Relaxed crystal structures

Na2LiLuI6 (C2), relaxed in r2SCAN:
{"group": "C2", "cell": {"a": 7.762, "b": 13.589, "c": 7.51, "beta": 103.83}, "sites": [["Na", "2a", 0, 0, 0], ["Na", "2a", 0, 0.3424, 0], ["Li", "2b", 0, 0.7727, 0.5], ["Lu", "2a", 0, 0.6648, 0], ["I", "4c", 0.2038, 0.8244, 0.2461], ["I", "4c", 0.2145, 0.5139, 0.2377], ["I", "4c", 0.2395, 0.1727, 0.2367]]}

Cs2LiLuI6 (Fm-3m), relaxed in r2SCAN:
{"group": "Fm-3m", "cell": {"a": 11.93}, "sites": [["Cs", "8c", 0.25, 0.25, 0.25], ["Li", "4b", 0.5, 0.5, 0.5], ["Lu", "4a", 0, 0, 0], ["I", "24e", 0.2487, 0, 0]]}

Cs2LiLuCl6 (Fm-3m), relaxed in r2SCAN:
{"group": "Fm-3m", "cell": {"a": 10.415}, "sites": [["Cs", "8c", 0.25, 0.25, 0.25], ["Li", "4b", 0.5, 0.5, 0.5], ["Lu", "4a", 0, 0, 0], ["Cl", "24e", 0.2483, 0, 0]]}

Cs2LiIrF6 (Fm-3m), relaxed in r2SCAN:
{"group": "Fm-3m", "cell": {"a": 8.573}, "sites": [["Cs", "8c", 0.25, 0.25, 0.25], ["Li", "4b", 0.5, 0.5, 0.5], ["Ir", "4a", 0, 0, 0], ["F", "24e", 0.2379, 0, 0]]}

CsLiTl2F6 (F-43m), relaxed in r2SCAN:
{"group": "F-43m", "cell": {"a": 8.628}, "sites": [["Cs", "4c", 0.25, 0.25, 0.25], ["Tl", "4d", 0.75, 0.75, 0.75], ["Li", "4b", 0.5, 0.5, 0.5], ["Tl", "4a", 0, 0, 0], ["F", "24f", 0.2531, 0, 0]]}
